Relaxed surfaces of Sc4Si3Y3TeNa (P4/nmm)

Miller indices refer to the conventional cell with roughly a = 4.3 Å, c = 31.2 Å. A slab's termination, or an adsorbate's site, needn't be the most stable one. Unless it was free, the lattice is the bulk crystal's, which may come from another functional.

A (001) slab (2 Na, 8 Sc, 6 Si, 2 Te and 6 Y atoms, net moment 6.3 μB), relaxed in r2SCAN:
24
Lattice="4.2814 0 0 0 4.2814 0 0 0 44.0354" pbc="T T F"
Na 1.07 1.07 7.738
Te 3.211 3.211 8.42
Sc 3.211 1.07 10.609
Sc 1.07 3.211 10.609
Si 3.211 3.211 12.447
Y 1.07 1.07 13.228
Y 3.211 3.211 15.459
Si 1.07 1.07 16.234
Sc 3.211 1.07 18.182
Sc 1.07 3.211 18.182
Si 1.07 1.07 20.119
Y 3.211 3.211 20.904
Y 1.07 1.07 23.132
Si 3.211 3.211 23.916
Sc 3.211 1.07 25.854
Sc 1.07 3.211 25.854
Si 3.211 3.211 27.801
Y 1.07 1.07 28.577
Y 3.211 3.211 30.807
Si 1.07 1.07 31.589
Sc 3.211 1.07 33.426
Sc 1.07 3.211 33.426
Te 1.07 1.07 35.616
Na 3.211 3.211 36.297

A (113) slab (8 Na, 32 Sc, 24 Si, 8 Te and 24 Y atoms, net moment 32.9 μB), relaxed in r2SCAN with the first 38 atoms held:
96
Lattice="6.0548 0 0 3.0274 32.4631 0 0 0 27.2296" pbc="T T F"
Na 6.055 11.677 11.442
Sc 4.541 17.278 11.498
Sc 7.569 17.278 11.498
Si 6.055 23.101 11.618
Si 3.027 2.586 11.946
Sc 1.514 8.409 12.066
Sc 4.541 8.409 12.066
Na 3.027 14.011 12.122
Y 6.055 3.331 12.163
Te 6.055 14.768 12.343
Si 6.055 26.828 12.704
Y 3.027 5.47 12.787
Sc 1.514 0.295 12.855
Sc 4.541 0.295 12.855
Y 3.027 27.584 12.924
Si 6.055 6.228 13.007
Si 6.055 18.612 13.463
Y 6.055 29.72 13.546
Sc 4.541 24.545 13.615
Sc 7.569 24.545 13.615
Y 3.027 19.37 13.684
Si 3.027 30.475 13.767
Te 6.055 10.072 14.128
Na 3.027 10.83 14.348
Y 6.055 21.509 14.307
Sc 4.541 16.431 14.404
Sc 7.569 16.431 14.404
Si 3.027 22.254 14.524
Si 6.055 1.739 14.853
Sc 1.514 7.562 14.973
Sc 4.541 7.562 14.973
Na 6.055 13.164 15.029
Y 3.027 2.484 15.07
Te 3.027 13.921 15.249
Si 3.027 25.981 15.61
Y 6.055 4.624 15.693
Sc 4.541 31.911 15.762
Sc 7.569 31.911 15.762
Si 6.066 20.409 7.806
Sc 2.471 26.17 7.994
Te 6.056 11.605 8.108
Y 3.027 21.045 8.068
Na 3.029 12.496 8.197
Sc 4.602 18.216 8.521
Sc 7.523 18.211 8.516
Y 6.076 23.204 8.694
Si 3.033 23.788 8.866
Na 6.058 14.828 9.003
Sc 1.52 9.275 9.109
Sc 4.537 9.275 9.11
Si 6.056 3.411 9.187
Te 3.031 15.709 9.216
Y 3.028 4.124 9.459
Sc 1.495 1.178 9.933
Sc 4.564 1.179 9.934
Y 6.055 6.256 9.988
Si 3.035 27.755 9.964
Si 3.028 7.06 10.071
Y 6.083 28.349 10.18
Si 3.033 19.459 10.571
Sc 4.531 25.429 10.617
Sc 7.58 25.382 10.731
Y 6.065 20.212 10.82
Y 3.032 30.558 10.794
Si 6.059 31.317 10.845
Te 3.028 10.91 11.134
Y 3.039 22.333 11.489
Y 6.068 26.764 15.736
Si 3.028 5.376 15.913
Si 3.032 17.771 16.409
Y 3.037 28.906 16.385
Y 6.061 18.526 16.471
Sc 4.556 23.719 16.503
Sc 7.561 23.677 16.633
Si 6.061 29.656 16.639
Y 3.057 20.752 17.05
Te 3.028 9.129 17.252
Sc 1.529 15.525 17.343
Sc 4.534 15.524 17.341
Si 6.064 21.337 17.271
Na 6.056 10.004 17.468
Si 3.03 0.876 17.76
Y 6.056 1.668 17.831
Sc 1.465 6.628 17.964
Sc 4.591 6.628 17.963
Na 3.031 12.333 18.241
Te 6.058 13.201 18.338
Y 3.029 3.761 18.417
Si 6.06 25.338 18.374
Y 3.051 25.961 18.532
Si 6.056 4.469 18.707
Sc 4.523 31.036 18.67
Sc 7.6 31.032 18.665
Y 6.056 28.124 19.122
Sc 5.458 22.945 19.226
Si 3.037 28.78 19.378

A (101) slab (6 Na, 24 Sc, 18 Si, 6 Te and 18 Y atoms, net moment 20.3 μB), relaxed in r2SCAN:
72
Lattice="4.2814 0 0 0 31.4594 0 0 0 29.0083" pbc="T T F"
Sc 1.07 19.441 7.475
Y 3.211 21.957 8.172
Sc 1.07 26.656 8.707
Si 3.211 24.75 8.834
Na 1.07 13.782 9.005
Te 1.07 16.875 9.107
Si 3.211 28.482 9.341
Y 3.211 31.394 9.44
Sc 1.07 2.761 9.61
Sc 3.211 18.922 9.614
Si 1.07 20.767 9.948
Y 3.211 5.493 10.194
Sc 1.07 9.99 10.476
Te 3.211 12.291 10.603
Si 3.211 8.34 10.738
Y 1.07 23.713 10.661
Sc 3.211 26.341 10.998
Na 3.211 15.708 11.296
Y 1.07 28.958 11.341
Si 1.07 0.547 11.424
Sc 3.211 2.466 11.74
Sc 1.07 18.547 11.767
Si 1.07 4.433 11.951
Y 3.211 21.114 12.244
Y 1.07 7.414 12.636
Sc 3.211 10.042 12.835
Si 3.211 24.099 12.869
Na 1.07 12.873 13.046
Sc 1.07 26.017 13.174
Si 3.211 27.935 13.385
Y 3.211 30.948 13.531
Te 1.07 16.053 13.687
Sc 1.07 2.221 13.793
Sc 3.211 18.179 13.943
Y 3.211 4.931 14.241
Si 1.07 20.01 14.188
Si 3.211 7.953 14.821
Y 1.07 23.032 14.768
Sc 1.07 9.785 15.065
Sc 3.211 25.743 15.216
Te 3.211 11.91 15.322
Y 1.07 28.475 15.477
Si 1.07 0.029 15.623
Sc 3.211 1.946 15.834
Na 3.211 15.091 15.962
Si 1.07 3.864 16.139
Sc 1.07 17.922 16.174
Y 3.211 20.549 16.373
Y 1.07 6.849 16.764
Si 3.211 23.53 17.057
Sc 3.211 9.416 17.241
Sc 1.07 25.497 17.268
Si 3.211 27.417 17.584
Na 1.07 12.255 17.712
Y 3.211 30.465 17.668
Sc 1.07 1.622 18.01
Y 3.211 4.25 18.347
Si 1.07 19.624 18.27
Te 1.07 15.672 18.405
Sc 3.211 17.973 18.532
Y 1.07 22.471 18.814
Si 3.211 7.196 19.06
Sc 1.07 9.042 19.394
Sc 3.211 25.203 19.398
Y 1.07 28.028 19.569
Si 1.07 30.941 19.667
Te 3.211 11.089 19.901
Na 3.211 14.181 20.004
Si 1.07 3.214 20.174
Sc 3.211 1.307 20.302
Y 1.07 6.006 20.837
Sc 3.211 8.523 21.534

A (100) slab (6 Na, 24 Sc, 18 Si, 6 Te and 18 Y atoms, net moment 21.1 μB), relaxed in r2SCAN:
72
Lattice="4.2814 0 0 0 31.1667 0 0 0 26.0035" pbc="T T F"
Sc 1.07 11.155 7.343
Na 3.211 14.626 7.377
Te 3.211 17.851 7.388
Sc 1.07 20.038 7.418
Sc 1.07 3.799 7.649
Sc 1.07 27.349 7.572
Y 3.211 8.545 7.761
Y 3.211 24.566 7.772
Y 3.211 30.167 7.775
Si 3.211 21.684 7.947
Si 3.211 1.905 8.041
Si 3.211 5.682 8.018
Te 1.07 13.574 9.422
Sc 3.211 11.439 9.525
Na 1.07 16.92 9.527
Si 1.07 9.534 9.638
Si 1.07 25.371 9.667
Sc 3.211 27.345 9.723
Si 1.07 29.297 9.664
Sc 3.211 19.713 9.784
Y 1.07 22.321 9.938
Y 1.07 1.171 9.964
Sc 3.211 3.82 9.956
Y 1.07 6.479 9.963
Sc 1.07 11.462 11.749
Na 3.211 14.366 11.747
Sc 1.07 27.316 11.79
Y 3.211 8.849 11.858
Y 3.211 24.572 11.881
Y 3.211 30.067 11.883
Te 3.211 17.546 11.96
Si 3.211 1.918 12.115
Si 3.211 5.796 12.105
Sc 1.07 19.673 12.054
Si 3.211 21.509 12.06
Sc 1.07 3.85 12.152
Si 1.07 9.657 13.943
Sc 3.211 11.494 13.949
Si 1.07 25.371 13.899
Sc 3.211 27.316 13.851
Si 1.07 29.249 13.889
Te 1.07 13.621 14.043
Y 1.07 1.1 14.121
Y 1.07 6.595 14.123
Y 1.07 22.318 14.146
Sc 3.211 3.851 14.213
Na 1.07 16.801 14.257
Sc 3.211 19.705 14.254
Y 3.211 24.688 16.041
Sc 1.07 27.347 16.048
Y 3.211 29.995 16.039
Y 3.211 8.846 16.065
Sc 1.07 11.453 16.22
Si 3.211 1.87 16.34
Sc 1.07 3.821 16.281
Si 3.211 5.796 16.337
Si 3.211 21.633 16.365
Na 3.211 14.246 16.477
Sc 1.07 19.728 16.478
Te 3.211 17.592 16.582
Si 1.07 25.485 17.986
Si 1.07 29.262 17.963
Si 1.07 9.483 18.056
Y 1.07 1 18.229
Y 1.07 6.601 18.232
Y 1.07 22.622 18.243
Sc 3.211 3.818 18.432
Sc 3.211 27.368 18.354
Sc 3.211 11.129 18.585
Te 1.07 13.316 18.615
Na 1.07 16.541 18.626
Sc 3.211 20.012 18.66

A (102) slab (6 Na, 24 Sc, 18 Si, 6 Te and 18 Y atoms, net moment 21.3 μB), relaxed in r2SCAN:
72
Lattice="4.2814 0 0 0 32.3216 0 0 0 27.6538" pbc="T T F"
Sc 1.07 18.439 7.459
Sc 3.211 26.009 7.733
Na 1.07 12.61 8.361
Y 3.211 20.845 8.497
Y 1.07 28.606 8.572
Te 1.07 15.677 8.762
Y 3.211 4.263 8.892
Si 3.211 23.644 9.318
Sc 1.07 8.688 9.429
Sc 3.211 0.849 9.483
Si 3.211 7.029 9.478
Sc 3.211 17.646 9.491
Si 1.07 31.405 9.466
Sc 1.07 25.396 9.723
Te 3.211 10.957 9.795
Si 1.07 19.462 10.08
Si 1.07 2.94 10.241
Si 3.211 27.356 10.202
Na 3.211 14.273 10.809
Y 1.07 22.307 11.126
Y 3.211 30.219 11.186
Y 1.07 5.87 11.298
Sc 1.07 17.04 11.588
Sc 1.07 0.534 11.766
Sc 3.211 8.466 11.769
Sc 3.211 24.932 11.768
Na 1.07 11.253 12.283
Y 3.211 19.564 12.375
Y 3.211 3.174 12.515
Y 1.07 27.537 12.504
Te 1.07 14.349 13.214
Si 3.211 22.473 13.34
Si 1.07 30.459 13.372
Si 3.211 6.151 13.498
Sc 3.211 16.435 13.708
Sc 1.07 24.353 13.79
Sc 3.211 0.029 13.864
Sc 1.07 7.947 13.945
Si 1.07 18.231 14.155
Si 1.07 1.909 14.314
Si 3.211 26.244 14.282
Te 3.211 10.033 14.439
Y 1.07 21.208 15.139
Y 3.211 29.167 15.15
Y 1.07 4.818 15.279
Na 3.211 13.129 15.371
Sc 1.07 15.916 15.885
Sc 3.211 23.848 15.887
Sc 1.07 31.771 15.885
Sc 3.211 7.342 16.065
Y 3.211 18.512 16.356
Y 3.211 2.075 16.528
Y 1.07 26.484 16.468
Na 1.07 10.109 16.845
Si 3.211 21.442 17.413
Si 1.07 29.347 17.452
Si 3.211 4.92 17.574
Te 1.07 13.425 17.859
Sc 3.211 31.308 17.931
Sc 1.07 6.736 18.163
Sc 3.211 15.694 18.225
Si 1.07 17.353 18.176
Sc 1.07 23.533 18.171
Si 3.211 25.298 18.188
Si 1.07 0.738 18.336
Y 1.07 20.119 18.762
Te 3.211 8.705 18.892
Y 3.211 28.098 19.082
Y 1.07 3.537 19.157
Na 3.211 11.772 19.293
Sc 1.07 30.695 19.921
Sc 3.211 5.943 20.194

A (113) slab (8 Na, 32 Sc, 24 Si, 8 Te and 24 Y atoms, net moment 31.3 μB), relaxed in r2SCAN with the first 37 atoms held:
96
Lattice="6.0548 0 0 3.0274 32.4631 0 0 0 27.3227" pbc="T T F"
Y 6.055 3.331 11.499
Na 3.027 14.011 11.457
Te 6.055 14.768 11.678
Si 6.055 26.828 12.039
Y 3.027 5.47 12.122
Sc 1.514 0.295 12.191
Sc 4.541 0.295 12.191
Si 6.055 6.228 12.343
Y 3.027 27.584 12.259
Si 6.055 18.612 12.798
Y 6.055 29.72 12.882
Y 3.027 19.37 13.019
Sc 4.541 24.545 12.951
Sc 7.569 24.545 12.951
Si 3.027 30.475 13.102
Te 6.055 10.072 13.463
Y 6.055 21.509 13.642
Na 3.027 10.83 13.684
Sc 4.541 16.431 13.74
Sc 7.569 16.431 13.74
Si 3.027 22.254 13.86
Si 6.055 1.739 14.188
Sc 1.514 7.562 14.308
Sc 4.541 7.562 14.308
Y 3.027 2.484 14.405
Na 6.055 13.164 14.364
Te 3.027 13.921 14.585
Si 3.027 25.981 14.946
Y 6.055 4.624 15.029
Sc 4.541 31.911 15.097
Sc 7.569 31.911 15.097
Si 3.027 5.381 15.249
Y 6.055 26.737 15.166
Si 3.027 17.765 15.705
Y 3.027 28.873 15.788
Sc 4.541 23.698 15.857
Sc 7.569 23.698 15.857
Te 6.055 11.518 7.318
Na 3.027 12.529 7.582
Na 6.055 14.779 8.248
Sc 1.516 9.232 8.4
Sc 4.538 9.232 8.4
Si 6.055 3.389 8.526
Te 3.027 15.52 8.676
Y 3.027 4.1 8.8
Sc 1.491 1.157 9.272
Sc 4.564 1.157 9.272
Y 6.055 6.231 9.322
Si 3.027 27.654 9.286
Si 3.027 7.036 9.394
Y 6.055 28.381 9.556
Sc 4.517 25.426 10.029
Sc 7.592 25.426 10.029
Si 3.027 19.531 10.056
Y 3.027 30.5 10.113
Si 6.055 31.312 10.19
Y 6.055 20.205 10.292
Te 3.027 10.884 10.42
Na 6.055 11.707 10.545
Sc 4.496 17.276 10.615
Sc 7.614 17.276 10.615
Y 3.027 22.324 10.881
Si 6.055 23.12 10.952
Si 3.027 2.562 11.297
Sc 1.519 8.426 11.363
Sc 4.536 8.426 11.363
Y 6.055 18.515 15.882
Si 6.055 29.646 15.991
Y 3.027 20.705 16.496
Te 3.027 9.129 16.585
Sc 1.509 15.558 16.719
Sc 4.546 15.558 16.719
Si 6.055 21.44 16.737
Na 6.055 9.901 16.819
Si 3.027 0.871 17.095
Y 6.055 1.665 17.167
Sc 1.466 6.62 17.303
Sc 4.589 6.62 17.303
Na 3.027 12.309 17.517
Y 3.027 3.756 17.754
Te 6.055 13.102 17.882
Si 6.055 25.154 17.851
Y 3.027 25.967 17.931
Si 6.055 4.464 18.042
Sc 4.517 31.033 18.018
Sc 7.592 31.033 18.018
Y 6.055 28.084 18.478
Si 6.055 17.043 18.594
Y 3.027 17.826 18.695
Sc 4.517 22.857 18.767
Sc 7.592 22.857 18.767
Si 3.027 28.809 18.76
Y 6.055 19.932 19.237
Si 3.027 20.648 19.501
Sc 1.498 14.976 19.728
Sc 4.557 14.976 19.728

A (112) slab (8 Na, 32 Sc, 24 Si, 8 Te and 24 Y atoms, net moment 32.1 μB), relaxed in r2SCAN:
96
Lattice="6.0548 0 0 0 31.7494 0 0 0 27.8675" pbc="T T F"
Si 0 21.029 7.635
Y 3.027 21.755 7.826
Y 0 23.852 8.315
Si 3.027 24.524 8.43
Sc 1.462 18.907 8.492
Sc 4.593 18.907 8.492
Na 3.027 13.053 8.837
Sc 1.502 2.729 8.911
Sc 4.553 2.729 8.911
Te 0 12.193 8.882
Na 0 15.518 9.277
Si 3.027 28.656 9.301
Te 3.027 16.434 9.368
Y 0 29.335 9.49
Y 3.027 31.499 9.935
Si 0 0.518 9.99
Sc 1.572 26.36 10.005
Sc 4.483 26.36 10.005
Sc 1.525 10.04 10.227
Sc 4.53 10.04 10.227
Si 3.027 20.289 10.439
Y 0 21.069 10.662
Si 0 4.294 10.801
Y 3.027 5.009 11.068
Y 3.027 23.289 11.114
Si 0 24.097 11.218
Y 0 7.2 11.487
Si 3.027 7.995 11.483
Sc 1.516 18.146 11.497
Sc 4.539 18.146 11.497
Sc 1.499 2.09 11.876
Sc 4.555 2.09 11.876
Si 0 27.884 12.026
Te 3.027 11.9 12.066
Na 0 12.646 12.085
Y 3.027 28.669 12.251
Na 3.027 15.04 12.465
Te 0 15.755 12.625
Y 0 30.862 12.774
Si 3.027 31.648 12.925
Sc 1.512 25.677 13.048
Sc 4.543 25.677 13.048
Sc 1.519 9.56 13.303
Sc 4.536 9.56 13.303
Si 0 19.666 13.39
Y 3.027 20.45 13.538
Si 3.027 3.684 13.731
Y 0 4.445 13.908
Y 0 22.685 13.96
Si 3.027 23.446 14.137
Y 3.027 6.681 14.33
Si 0 7.465 14.477
Sc 1.519 17.571 14.564
Sc 4.536 17.571 14.564
Sc 1.512 1.453 14.82
Sc 4.543 1.453 14.82
Si 3.027 27.232 14.943
Y 0 28.018 15.093
Te 0 11.375 15.243
Na 3.027 12.09 15.403
Y 3.027 30.211 15.617
Na 0 14.485 15.782
Te 3.027 15.231 15.801
Si 0 30.996 15.841
Sc 1.499 25.04 15.992
Sc 4.555 25.04 15.992
Sc 1.516 8.984 16.371
Sc 4.539 8.984 16.371
Si 3.027 19.135 16.385
Y 0 19.93 16.38
Si 0 3.034 16.649
Y 3.027 3.841 16.754
Y 3.027 22.122 16.799
Si 0 22.836 17.066
Y 0 6.062 17.206
Si 3.027 6.842 17.428
Sc 1.525 17.09 17.64
Sc 4.53 17.09 17.64
Sc 1.572 0.77 17.863
Sc 4.483 0.77 17.863
Si 0 26.613 17.878
Y 3.027 27.381 17.932
Y 0 29.545 18.377
Te 3.027 10.696 18.499
Na 0 11.613 18.59
Si 3.027 30.225 18.567
Na 3.027 14.078 19.031
Te 0 14.938 18.985
Sc 1.502 24.401 18.956
Sc 4.553 24.401 18.956
Si 3.027 2.607 19.437
Sc 1.462 8.224 19.376
Sc 4.593 8.224 19.376
Y 0 3.278 19.553
Y 3.027 5.375 20.042
Si 0 6.102 20.233

A (113) slab (8 Na, 32 Sc, 24 Si, 8 Te and 24 Y atoms, net moment 27.3 μB), relaxed in r2SCAN:
96
Lattice="6.0548 0 0 3.0274 32.4631 0 0 0 26.5977" pbc="T T F"
Na 6.055 17.427 6.976
Te 3.027 17.478 7.632
Sc 1.533 10.671 7.788
Sc 4.522 10.671 7.788
Si 6.055 5.084 7.991
Y 3.027 5.795 8.267
Si 3.027 29.433 8.561
Sc 1.489 2.88 8.692
Sc 4.566 2.88 8.692
Y 6.055 7.871 8.87
Y 6.055 30.152 8.851
Si 3.027 8.637 8.971
Si 3.027 21.349 9.153
Sc 4.516 27.199 9.239
Sc 7.593 27.199 9.239
Y 6.055 21.995 9.375
Y 3.027 32.236 9.464
Si 3.027 0.575 9.566
Te 3.027 12.536 9.616
Sc 4.488 19.077 9.641
Sc 7.622 19.077 9.641
Na 6.055 13.34 9.93
Y 3.027 24.098 10.031
Si 6.055 24.877 10.115
Na 3.027 15.736 10.173
Te 6.055 16.544 10.599
Si 3.027 4.266 10.744
Sc 1.518 10.119 10.828
Sc 4.537 10.119 10.828
Y 6.055 4.997 11.009
Si 6.055 28.543 11.289
Sc 1.519 1.976 11.583
Sc 4.536 1.976 11.583
Y 3.027 29.285 11.556
Y 3.027 7.181 11.694
Si 6.055 20.303 11.8
Si 6.055 7.945 11.878
Y 3.027 21.063 12.107
Sc 4.548 26.259 12.133
Sc 7.561 26.259 12.133
Y 6.055 31.425 12.248
Si 3.027 32.176 12.451
Sc 4.546 18.086 12.726
Sc 7.564 18.086 12.726
Y 6.055 23.219 12.794
Te 6.055 11.777 12.908
Na 3.027 12.494 13.043
Si 3.027 23.978 13.003
Si 6.055 3.403 13.595
Na 6.055 14.887 13.555
Te 3.027 15.605 13.69
Y 3.027 4.162 13.803
Sc 1.519 9.296 13.871
Sc 4.536 9.296 13.871
Si 3.027 27.668 14.147
Y 6.055 28.419 14.35
Sc 1.521 1.122 14.464
Sc 4.534 1.122 14.464
Y 6.055 6.318 14.491
Si 3.027 19.436 14.72
Si 3.027 7.078 14.797
Y 6.055 20.2 14.903
Sc 4.546 25.405 15.015
Sc 7.564 25.405 15.015
Y 3.027 30.56 15.041
Si 6.055 31.301 15.309
Y 3.027 22.385 15.589
Sc 4.546 17.262 15.77
Sc 7.564 17.262 15.77
Si 6.055 23.115 15.854
Te 3.027 10.837 15.998
Na 6.055 11.646 16.424
Si 3.027 2.505 16.483
Y 6.055 3.283 16.567
Na 3.027 14.041 16.667
Sc 1.461 8.304 16.956
Sc 4.594 8.304 16.956
Te 6.055 14.845 16.982
Si 6.055 26.806 17.032
Y 3.027 27.608 17.134
Y 3.027 5.386 17.222
Sc 1.489 0.182 17.359
Sc 4.566 0.182 17.359
Si 6.055 6.032 17.445
Si 6.055 18.744 17.627
Y 3.027 19.51 17.728
Y 6.055 29.692 17.747
Sc 4.516 24.501 17.906
Sc 7.593 24.501 17.906
Si 3.027 30.411 18.037
Y 6.055 21.587 18.331
Si 3.027 22.297 18.607
Sc 4.561 16.71 18.809
Sc 7.549 16.71 18.809
Te 6.055 9.903 18.966
Na 3.027 9.954 19.622

A (201) slab (10 Na, 40 Sc, 30 Si, 10 Te and 30 Y atoms, net moment 36.1 μB), relaxed in r2SCAN with the first 48 atoms held:
120
Lattice="4.2814 0 0 0 62.4803 0 0 0 26.145" pbc="T T F"
Y 3.211 31.983 11.013
Si 1.07 1.528 11.067
Sc 3.211 3.461 11.2
Sc 1.07 34.701 11.2
Si 1.07 5.401 11.333
Y 3.211 37.416 11.386
Y 1.07 8.398 11.539
Si 3.211 40.426 11.593
Sc 3.211 11.012 11.718
Sc 1.07 42.252 11.718
Na 1.07 13.967 11.921
Te 3.211 44.42 11.867
Te 1.07 17.18 12.142
Na 3.211 47.633 12.088
Sc 3.211 19.348 12.291
Sc 1.07 50.588 12.291
Si 1.07 21.175 12.416
Y 3.211 53.202 12.47
Y 1.07 24.184 12.623
Si 3.211 56.199 12.676
Sc 3.211 26.899 12.81
Sc 1.07 58.14 12.81
Si 3.211 60.072 12.942
Y 1.07 29.617 12.996
Y 3.211 0.596 13.149
Si 1.07 32.621 13.203
Sc 1.07 3.314 13.335
Sc 3.211 34.554 13.335
Y 3.211 6.029 13.522
Si 1.07 36.494 13.469
Si 3.211 9.039 13.729
Y 1.07 39.492 13.675
Sc 1.07 10.865 13.854
Sc 3.211 42.105 13.854
Te 3.211 13.033 14.003
Na 1.07 45.061 14.057
Na 3.211 16.246 14.224
Te 1.07 48.273 14.278
Sc 1.07 19.202 14.427
Sc 3.211 50.442 14.427
Y 3.211 21.815 14.606
Si 1.07 52.268 14.552
Si 3.211 24.812 14.812
Y 1.07 55.278 14.759
Sc 1.07 26.753 14.945
Sc 3.211 57.993 14.945
Si 3.211 28.685 15.078
Y 1.07 60.71 15.132
Te 1.07 17.778 7.593
Na 1.07 14.671 7.723
Sc 3.211 19.971 7.746
Sc 1.07 51.059 7.91
Y 3.211 53.646 8.333
Si 1.07 21.581 8.355
Sc 1.07 58.478 8.37
Y 1.07 24.476 8.528
Sc 3.211 27.216 8.525
Si 3.211 56.538 8.621
Y 1.07 29.972 8.869
Sc 3.211 34.851 8.909
Si 3.211 60.366 8.896
Y 3.211 0.814 9.054
Sc 1.07 3.597 9.057
Si 1.07 32.912 9.151
Sc 1.07 10.92 9.336
Y 3.211 6.319 9.435
Te 3.211 13.199 9.405
Si 1.07 36.748 9.411
Y 1.07 39.669 9.536
Sc 3.211 42.333 9.491
Na 1.07 45.368 9.539
Si 3.211 9.252 9.634
Na 3.211 16.727 9.716
Te 1.07 48.683 9.787
Sc 1.07 19.504 10.068
Sc 3.211 50.757 10.091
Si 1.07 52.633 10.237
Y 3.211 22.102 10.401
Si 3.211 25.124 10.514
Y 1.07 55.657 10.542
Sc 3.211 58.314 10.646
Sc 1.07 27.068 10.686
Si 3.211 28.997 10.761
Y 1.07 60.96 10.917
Y 3.211 31.734 15.228
Si 1.07 1.217 15.384
Sc 3.211 3.145 15.459
Sc 1.07 34.379 15.499
Si 1.07 5.09 15.631
Y 3.211 37.036 15.603
Y 1.07 8.111 15.744
Si 3.211 40.061 15.908
Sc 3.211 10.709 16.077
Sc 1.07 41.936 16.054
Na 1.07 13.487 16.429
Te 3.211 44.011 16.358
Si 1.07 20.961 16.511
Na 3.211 47.326 16.606
Y 3.211 53.025 16.609
Te 1.07 17.014 16.74
Y 1.07 23.894 16.71
Sc 1.07 50.361 16.654
Si 3.211 55.945 16.734
Sc 3.211 19.294 16.809
Si 3.211 59.782 16.994
Sc 3.211 26.616 17.088
Y 1.07 29.399 17.091
Si 1.07 32.327 17.249
Sc 1.07 57.842 17.236
Y 3.211 0.242 17.276
Si 1.07 36.155 17.524
Sc 1.07 2.998 17.62
Y 3.211 5.737 17.617
Si 3.211 8.632 17.79
Sc 3.211 34.215 17.775
Y 1.07 39.048 17.812
Sc 3.211 41.635 18.235
Sc 1.07 10.242 18.399
Na 3.211 15.542 18.422
Te 3.211 12.435 18.552

A (203) slab (10 Na, 40 Sc, 30 Si, 10 Te and 30 Y atoms, net moment 35.5 μB), relaxed in r2SCAN with the first 60 atoms held:
120
Lattice="4.2814 0 0 0 63.643 0 0 0 29.1675" pbc="T T F"
Si 3.211 28.017 12.104
Y 1.07 38.914 12.164
Si 3.211 7.866 12.323
Sc 3.211 18.275 12.282
Sc 1.07 50.096 12.282
Y 1.07 60.609 12.263
Sc 1.07 9.658 12.692
Si 1.07 20.068 12.651
Y 3.211 30.967 12.712
Sc 3.211 41.48 12.692
Y 3.211 52.662 12.811
Si 1.07 63.559 12.87
Te 3.211 11.787 13.131
Sc 3.211 1.813 13.261
Y 1.07 23.022 13.26
Sc 1.07 33.635 13.261
Na 1.07 44.381 13.29
Si 3.211 55.604 13.417
Si 1.07 3.718 13.654
Na 3.211 14.941 13.781
Sc 3.211 25.688 13.809
Y 3.211 36.3 13.811
Sc 1.07 57.509 13.809
Te 1.07 47.535 13.94
Si 3.211 59.407 14.2
Y 1.07 6.661 14.26
Sc 1.07 17.843 14.379
Y 1.07 28.356 14.359
Si 3.211 39.255 14.419
Sc 3.211 49.664 14.379
Si 1.07 51.457 14.748
Sc 3.211 9.226 14.789
Sc 1.07 41.048 14.789
Y 3.211 62.356 14.808
Y 3.211 20.408 14.907
Si 1.07 31.305 14.967
Te 3.211 43.177 15.227
Sc 1.07 1.381 15.358
Na 1.07 12.128 15.387
Sc 3.211 33.203 15.358
Y 1.07 54.412 15.357
Si 3.211 23.351 15.514
Si 1.07 35.108 15.75
Y 3.211 4.047 15.907
Sc 1.07 25.256 15.906
Na 3.211 46.331 15.877
Sc 3.211 57.077 15.906
Te 1.07 15.282 16.037
Si 3.211 27.153 16.297
Y 1.07 38.05 16.357
Si 3.211 7.002 16.516
Sc 3.211 17.411 16.475
Sc 1.07 49.232 16.475
Y 1.07 59.745 16.456
Si 1.07 19.204 16.845
Sc 1.07 8.794 16.885
Y 3.211 30.103 16.905
Sc 3.211 40.616 16.885
Y 3.211 51.798 17.004
Si 1.07 62.695 17.064
Te 1.07 17.713 7.28
Sc 3.211 19.77 7.78
Sc 1.07 51.233 7.996
Si 1.07 21.199 8.741
Y 3.211 53.717 8.777
Na 3.211 16.342 8.992
Y 1.07 23.984 9.219
Si 3.211 56.535 9.439
Sc 1.07 58.469 9.44
Te 1.07 48.669 9.509
Sc 3.211 26.641 9.632
Sc 1.07 18.85 10.027
Sc 3.211 50.635 10.121
Si 3.211 60.273 10.214
Y 1.07 29.278 10.357
Si 1.07 52.464 10.536
Y 3.211 21.319 10.802
Y 3.211 63.161 10.761
Si 1.07 32.169 10.987
Sc 3.211 34.127 11.02
Sc 1.07 2.265 11.161
Y 1.07 55.393 11.228
Si 3.211 24.277 11.293
Na 1.07 13.148 11.398
Na 3.211 47.294 11.398
Te 1.07 16.199 11.603
Sc 1.07 26.143 11.745
Sc 3.211 58.005 11.69
Si 1.07 35.962 11.785
Y 3.211 4.928 11.918
Y 1.07 22.141 17.249
Sc 3.211 0.926 17.423
Si 3.211 54.751 17.382
Sc 1.07 32.707 17.477
Te 3.211 10.87 17.564
Na 3.211 13.921 17.769
Na 1.07 43.418 17.77
Si 1.07 2.792 17.874
Y 3.211 35.319 17.94
Sc 3.211 24.805 18.007
Sc 1.07 56.585 18.147
Si 3.211 58.543 18.18
Y 1.07 5.75 18.366
Y 1.07 27.551 18.406
Si 3.211 38.249 18.631
Y 3.211 61.434 18.811
Si 1.07 30.439 18.953
Sc 1.07 40.077 19.046
Sc 3.211 8.219 19.14
Sc 1.07 0.428 19.536
Sc 3.211 32.244 19.728
Si 1.07 34.177 19.728
Te 3.211 42.043 19.659
Y 3.211 3.085 19.949
Na 1.07 10.727 20.175
Si 3.211 5.87 20.426
Y 1.07 36.996 20.391
Sc 3.211 39.48 21.171
Sc 1.07 7.299 21.388
Te 3.211 9.356 21.888
